Relaxed structures from a DFT study of an ordered monolayer of the amine C4H11N (R-NH2 → RNH2*, R = butyl) on bare W(110)

They can include metastable forms, forms that only their symmetry keeps from distorting, and reference structures, such as a clean host or a free molecule. Many lattices were held, and may come from another functional. Learned potentials proposed many of the starting structures, and made any amorphous part.

A slab (4 C, 11 H, 1 N and 12 W atoms), relaxed in rev-vdW-DF2 with the first 6 atoms held:
28
Lattice="0.9126 5.1624 0 -3.6504 2.5812 0 0 0 36" pbc="T T F"
W -1.825 1.291 1
W -2.738 3.872 1
W 0 3.872 1
W 0 0 3.235
W -0.913 2.581 3.235
W -1.825 5.162 3.235
W -1.824 1.294 5.48
W -2.738 3.871 5.501
W -0.003 3.869 5.481
W -1.814 5.185 7.639
W 0.899 5.16 7.647
W -0.909 2.579 7.781
N -0.906 2.736 10.097
H -0.797 3.757 10.191
H -0.011 2.31 10.371
H -2.959 2.589 10.431
H -1.129 6.29 10.783
C -2.025 2.226 10.91
C -1.99 2.625 12.383
H -1.967 3.731 12.467
H 0.437 5.005 12.63
H -1.058 2.263 12.86
H -2.3 6.14 13.065
C -2.292 7.244 13.139
C -3.238 2.498 14.609
H -3.246 3.597 14.708
H -2.351 2.124 15.147
H 0.431 4.689 15.121

A slab (4 C, 11 H, 1 N and 12 W atoms), relaxed in rev-vdW-DF2 with the first 6 atoms held:
28
Lattice="0.9126 5.1624 0 -3.6504 2.5812 0 0 0 36" pbc="T T F"
W -1.825 1.291 1
W -2.738 3.872 1
W 0 3.872 1
W 0 0 3.235
W -0.913 2.581 3.235
W -1.825 5.162 3.235
W -2.735 3.875 5.481
W 0 3.871 5.5
W -0.914 6.45 5.479
W -3.643 2.59 7.645
W -0.928 2.565 7.64
W -1.819 5.16 7.782
N -1.931 5.104 10.099
H -2.017 4.091 10.263
H -2.854 5.521 10.28
H -1.739 1.619 10.637
H 0.079 5.273 10.637
C -0.89 5.718 10.942
C -1.106 5.591 12.447
H -1.145 4.522 12.739
H -2.088 6.021 12.726
H 0.071 0.712 12.925
H -0.878 2.198 12.919
C -0.907 1.135 13.226
C -1.069 1.038 14.741
H -2.028 1.475 15.066
H -0.141 5.15 15.075
H -0.262 1.57 15.27

A slab (4 C, 11 H, 1 N and 12 W atoms), relaxed in rev-vdW-DF2 with the first 6 atoms held:
28
Lattice="0.9126 5.1624 0 -3.6504 2.5812 0 0 0 36" pbc="T T F"
W -1.825 1.291 1
W -2.738 3.872 1
W 0 3.872 1
W 0 0 3.235
W -0.913 2.581 3.235
W -1.825 5.162 3.235
W -2.738 3.876 5.482
W -0.001 3.871 5.5
W -0.916 6.45 5.48
W -3.636 2.59 7.642
W -0.92 2.559 7.642
W -1.846 5.173 7.787
N -1.709 4.976 10.095
H -0.745 4.629 10.177
H -2.333 4.176 10.257
H -1.942 7.031 10.454
C -1.962 6.091 11.043
H -2.984 5.974 11.448
H -0.84 1.081 11.703
C -0.932 6.166 12.165
H -2.106 3.122 12.482
H -0.934 5.229 12.755
C -2.067 2.199 13.092
H -2.145 7.273 13.573
H 0.011 2.468 13.706
C -0.985 2.341 14.163
H -0.942 1.447 14.806
H -1.173 3.211 14.812

A slab (8 C, 22 H, 2 N and 28 W atoms), relaxed in rev-vdW-DF2 with the first 14 atoms held:
60
Lattice="-9.1259 2.5812 0 -0.9126 -5.1624 0 0 0 36" pbc="T T F"
W -2.738 -3.872 1
W -9.126 -1.291 1
W -6.388 -1.291 1
W -3.65 -1.291 1
W -0.913 -1.291 1
W -7.301 1.291 1
W -4.563 1.291 1
W -7.301 -2.581 3.235
W -4.563 -2.581 3.235
W -1.825 -2.581 3.235
W -8.213 0 3.235
W -5.476 0 3.235
W -2.738 0 3.235
W 0 0 3.235
W -5.474 -3.868 5.484
W -2.751 -3.867 5.492
W -9.124 -1.29 5.48
W -6.387 -1.291 5.501
W -3.648 -1.293 5.488
W -0.901 -1.295 5.491
W -7.299 1.285 5.483
W -0.919 -5.147 7.641
W -7.306 -2.584 7.647
W -1.823 -2.579 7.649
W -5.462 0.02 7.64
W -2.722 -0.008 7.661
W -4.563 -2.587 7.786
W -8.2 -0.011 7.778
N -4.56 -2.366 10.1
H -5.203 -1.562 10.144
N -8.235 0.16 10.073
H -7.357 0.679 10.217
H -3.616 -1.991 10.269
H -9.008 0.814 10.264
H -2.686 0.222 10.428
H -7.696 -1.82 10.49
H -4.906 1.254 10.743
H -9.351 -1.389 10.929
C -8.309 -1.023 10.959
C -4.92 -3.381 11.118
C -2.88 0.794 11.361
H -2.852 -3.82 11.564
H -1.842 -1.737 11.808
H -5.184 -2.879 12.072
H -4.118 -0.699 12.326
C -7.834 -0.752 12.383
H -6.768 -0.446 12.355
C -3.171 -0.16 12.519
C -2.036 -1.162 12.732
H -7.54 -2.856 12.793
H -8.388 0.103 12.814
H -1.099 -0.639 12.991
C -7.988 -1.975 13.29
H -9.064 -2.204 13.404
H -3.337 0.419 13.448
H -2.257 -1.878 13.54
H -6.268 -1.596 14.574
C -7.352 -1.78 14.665
H -7.791 -0.915 15.187
H -7.489 -2.665 15.305

A slab (8 C, 22 H, 2 N and 28 W atoms), relaxed in rev-vdW-DF2 with the first 14 atoms held:
60
Lattice="4.563 10.3248 0 -3.6504 2.5812 0 0 0 36" pbc="T T F"
W -1.825 1.291 1
W -2.738 3.872 1
W 0 3.872 1
W -0.913 6.453 1
W 1.825 6.453 1
W 0.913 9.034 1
W 3.65 9.034 1
W 0 0 3.235
W -0.913 2.581 3.235
W -1.825 5.162 3.235
W 0.913 5.162 3.235
W 0 7.744 3.235
W 2.738 7.744 3.235
W 1.825 10.325 3.235
W -1.825 1.293 5.502
W -2.742 3.867 5.48
W 0.005 3.876 5.478
W -0.912 6.451 5.503
W 1.826 6.451 5.486
W 0.912 9.035 5.478
W 3.651 9.036 5.482
W -0.894 2.608 7.636
W -1.838 5.146 7.638
W 0.018 7.778 7.649
W 1.808 10.299 7.646
W 2.736 7.748 7.664
W 0.937 5.159 7.793
W 4.555 10.32 7.789
N -3.503 2.662 10.1
H -2.643 3.226 10.133
N 0.786 5.347 10.086
H -0.191 5.654 10.169
H 1.369 6.168 10.279
H 1.561 10.959 10.334
H -0.62 0.693 10.406
H 1.099 3.298 10.436
H 2.73 8.732 10.687
C 1.066 4.233 11.029
C 1.158 11.779 10.962
H -1.582 6.976 11.463
C 3.455 8.792 11.526
H 0.087 9.242 11.502
H -0.976 3.961 11.63
H 1.872 11.962 11.79
C 0.008 4.107 12.12
H 3.09 9.58 12.215
C -0.13 10.029 12.251
H 1.36 7.132 12.351
H 0.362 2.01 12.493
H -0.065 5.053 12.69
C 2.24 7.117 13.017
H 0.723 10.026 12.955
C 0.28 2.947 13.076
H 2.295 6.12 13.485
H 1.266 3.094 13.553
H -1.786 2.626 13.71
H 2.053 7.852 13.817
C -0.79 2.789 14.155
H -0.575 1.935 14.815
H -0.855 3.691 14.786

A slab (8 C, 22 H, 2 N and 28 W atoms), relaxed in rev-vdW-DF2 with the first 14 atoms held:
60
Lattice="0 7.7436 0 -6.3882 2.5812 0 0 0 36" pbc="T T F"
W -1.825 1.291 1
W -5.476 3.872 1
W -2.738 3.872 1
W 0 3.872 1
W -3.65 6.453 1
W -0.913 6.453 1
W -4.563 9.034 1
W 0 0 3.235
W -3.65 2.581 3.235
W -0.913 2.581 3.235
W -4.563 5.162 3.235
W -1.825 5.162 3.235
W -5.476 7.744 3.235
W -2.738 7.744 3.235
W -1.823 1.283 5.485
W -5.477 3.877 5.485
W -2.747 3.886 5.487
W -6.376 6.44 5.492
W -3.65 6.453 5.499
W -0.925 6.466 5.497
W -4.551 9.022 5.491
W -3.655 2.58 7.616
W -0.922 2.58 7.646
W -1.816 5.167 7.651
W -5.489 7.739 7.65
W -6.383 10.313 7.662
W -4.572 5.154 7.786
W -2.718 7.745 7.796
H -5.36 4.187 10.14
N -4.651 4.934 10.099
N -2.922 7.932 10.087
H -3.701 8.602 10.172
H -5.107 5.789 10.449
H -3.286 7.019 10.377
H -1.445 1.563 10.617
H -3.171 3.55 10.581
H -2.615 5.201 10.587
H -0.966 7.604 10.74
C -3.465 4.565 10.905
C -1.788 8.312 10.957
C -3.677 4.639 12.414
C -2.125 8.319 12.447
H -2.89 1.35 12.657
H -4.402 3.866 12.729
H -4.136 5.614 12.68
H -2.579 7.352 12.732
H -1.912 3.501 12.918
H -1.65 5.241 12.866
H -0.421 1.781 13.01
H -0.133 7.784 13.074
C -2.371 4.467 13.19
C -0.883 0.821 13.306
C -2.575 4.543 14.703
C -1.173 0.827 14.805
H -3.267 3.756 15.048
H -3.011 5.513 14.993
H -1.914 1.6 15.063
H -1.577 7.6 15.134
H -1.628 4.422 15.251
H -0.264 1.027 15.393

A slab (4 C, 11 H, 1 N and 16 W atoms), relaxed in rev-vdW-DF2 with the first 8 atoms held:
32
Lattice="-5.4756 0 0 -0.9126 -5.1624 0 0 0 36" pbc="T T F"
W -5.476 -3.872 1
W -2.738 -3.872 1
W -3.65 -1.291 1
W -0.913 -1.291 1
W -4.563 -2.581 3.235
W -1.825 -2.581 3.235
W -2.738 0 3.235
W 0 0 3.235
W -5.46 -3.875 5.49
W -2.737 -3.875 5.483
W -3.654 -1.287 5.486
W -0.928 -1.284 5.49
W -1.821 -2.594 7.634
W -5.469 -0.005 7.643
W -4.575 -2.575 7.659
W -3.655 -5.15 7.791
H -1.877 -0.933 10.13
N -2.611 -0.211 10.092
H -4.54 -2.755 10.341
H -3.498 -0.679 10.318
H -2.337 -3.767 10.71
C -3.23 -4.306 11.08
C -4.391 -3.347 11.271
H -5.333 -3.913 11.404
H -5.414 -0.801 11.68
H -2.975 -4.765 12.056
H -3.215 -1.891 12.364
C -4.184 -2.417 12.466
C -5.313 -1.398 12.603
H -0.803 -1.904 12.77
H -4.106 -3.015 13.393
H -5.142 -0.706 13.443

A slab (4 C, 11 H, 1 N and 16 W atoms), relaxed in rev-vdW-DF2 with the first 8 atoms held:
32
Lattice="5.4756 0 0 -1.8252 5.1624 0 0 0 36" pbc="T T F"
W 0.913 1.291 1
W 3.65 1.291 1
W 0 3.872 1
W 2.738 3.872 1
W 0 0 3.235
W 2.738 0 3.235
W -0.913 2.581 3.235
W 1.825 2.581 3.235
W 0.897 1.303 5.499
W 3.648 1.287 5.485
W 0.004 3.877 5.48
W 2.753 3.861 5.496
W 1.813 2.576 7.636
W 3.647 5.157 7.638
W 0.907 5.158 7.654
W -0.912 2.585 7.817
N 4.436 2.484 10.11
H 3.578 1.922 10.184
H -0.262 1.869 10.381
H -1.552 4.497 10.406
H 0.968 4.136 10.631
C -1.101 3.676 10.998
H 1.851 1.053 11.486
C 0.277 4.08 11.499
H 3.704 3.469 11.854
C 2.074 0.261 12.229
H 0.669 3.293 12.175
H 4.236 0.56 12.252
H 1.24 0.277 12.956
C 3.385 0.571 12.952
H 3.361 1.557 13.442
H 1.765 4.979 13.729

A slab (4 C, 11 H, 1 N and 16 W atoms), relaxed in rev-vdW-DF2 with the first 8 atoms held:
32
Lattice="3.6504 5.1624 0 -3.6504 2.5812 0 0 0 36" pbc="T T F"
W -1.825 1.291 1
W 0.913 1.291 1
W 0 3.872 1
W 2.738 3.872 1
W 0 0 3.235
W -0.913 2.581 3.235
W 1.825 2.581 3.235
W 0.913 5.162 3.235
W -1.824 1.292 5.483
W 0.913 1.292 5.504
W -0.002 3.869 5.486
W -0.912 6.452 5.483
W -1.8 5.191 7.643
W -0.011 7.726 7.643
W 0.919 5.163 7.66
W -0.918 2.58 7.795
N -0.768 2.652 10.098
H 0.088 3.219 10.164
H -0.246 0.629 10.33
H -1.538 3.257 10.407
H 0.904 6.12 10.62
C -0.678 1.438 10.952
H 1.871 4.04 11.416
C 1.61 6.173 11.476
H 0.008 1.626 11.802
H -2.428 1.783 12.169
C 1.665 4.817 12.179
H -0.504 4.561 12.301
H 2.524 4.79 12.876
C 0.386 4.491 12.951
H 0.418 3.476 13.379
H 0.239 5.198 13.783
